Relaxed structures from a DFT study of the aqueous cleavage of the Si-O bond of Si(OH)3-OSiH3 (a cluster model of SiO2) by water (helped by F⁻); 3 further explicit waters

They can include metastable forms and fragments. Learned potentials proposed many of the starting structures.

The reactants' complex (1 F, 14 H, 8 O and 2 Si atoms, charge -1, singlet), relaxed in B3LYP-D4 in a continuum of water:
25
pbc="F F F"
O 0.628 0.169 1.444
Si 0.364 1.103 0.136
O 1.44 0.834 -1.068
O -1.146 0.873 -0.461
O 0.536 2.658 0.585
Si 1.581 3.861 0.995
O -1.226 -1.367 -2.267
F 0.777 -2.313 0.925
O 1.44 -1.854 -1.517
O -1.731 -2.674 0.23
O -2.907 -0.391 1.11
H 0.686 -0.828 1.29
H 1.543 -0.112 -1.343
H -1.827 0.495 0.162
H 2.51 3.394 2.054
H 2.363 4.281 -0.193
H 0.785 5.004 1.498
H -1.266 -0.52 -1.775
H -0.282 -1.623 -2.195
H 1.264 -2.143 -0.572
H 2.202 -2.363 -1.831
H -1.683 -2.355 -0.698
H -0.791 -2.587 0.543
H -2.519 -1.281 0.892
H -2.741 -0.263 2.056

The products' complex (1 F, 14 H, 8 O and 2 Si atoms, charge -1, singlet), relaxed in B3LYP-D4 in a continuum of water:
25
pbc="F F F"
O 2.264 0.748 1.087
Si 0.895 0.227 1.802
O 0.673 -1.382 1.646
O 1.093 0.593 3.388
O -1.642 -0.215 -0.773
Si -2.643 -1.506 -0.521
O 1.875 1.512 -1.447
F 0.342 -0.463 -2.25
O 0.089 3.339 -0.278
O -0.414 1.04 1.223
O 1.279 -2.371 -0.765
H 2.192 1.025 0.128
H 0.879 -1.794 0.76
H 0.407 0.314 4.012
H -1.875 -2.773 -0.434
H -3.354 -1.262 0.757
H -3.638 -1.632 -1.617
H 1.299 0.781 -1.798
H 1.25 2.233 -1.213
H -0.724 3.557 -0.758
H -0.161 2.602 0.324
H -0.933 0.579 0.507
H -0.854 -0.312 -1.421
H 0.764 -3.167 -0.967
H 0.935 -1.672 -1.39

An intermediate (1 F, 14 H, 8 O and 2 Si atoms, charge -1, singlet), relaxed in B3LYP-D4 in a continuum of water:
25
pbc="F F F"
O -1.869 1.181 1.551
Si -0.776 0.659 0.39
O -1.211 -0.635 -0.609
O 0.661 1.473 0.108
O -0.026 -0.429 1.563
Si -0.261 -0.652 3.168
O 1.962 -1.946 0.452
F -0.395 2.334 -2.857
O -0.065 -0.399 -3.137
O -1.507 1.79 -0.85
O 2.497 -1.001 -2.142
H -2.449 1.904 1.273
H -0.995 -1.495 -0.22
H 1.392 1.127 0.637
H -1.618 -1.173 3.477
H 0.732 -1.661 3.621
H -0.043 0.592 3.951
H 2.741 -1.836 1.017
H 1.259 -1.398 0.878
H -0.108 0.576 -3.223
H -0.527 -0.563 -2.283
H -2.413 1.554 -1.103
H -0.901 2.091 -1.915
H 2.304 -1.313 -1.23
H 1.615 -0.78 -2.52
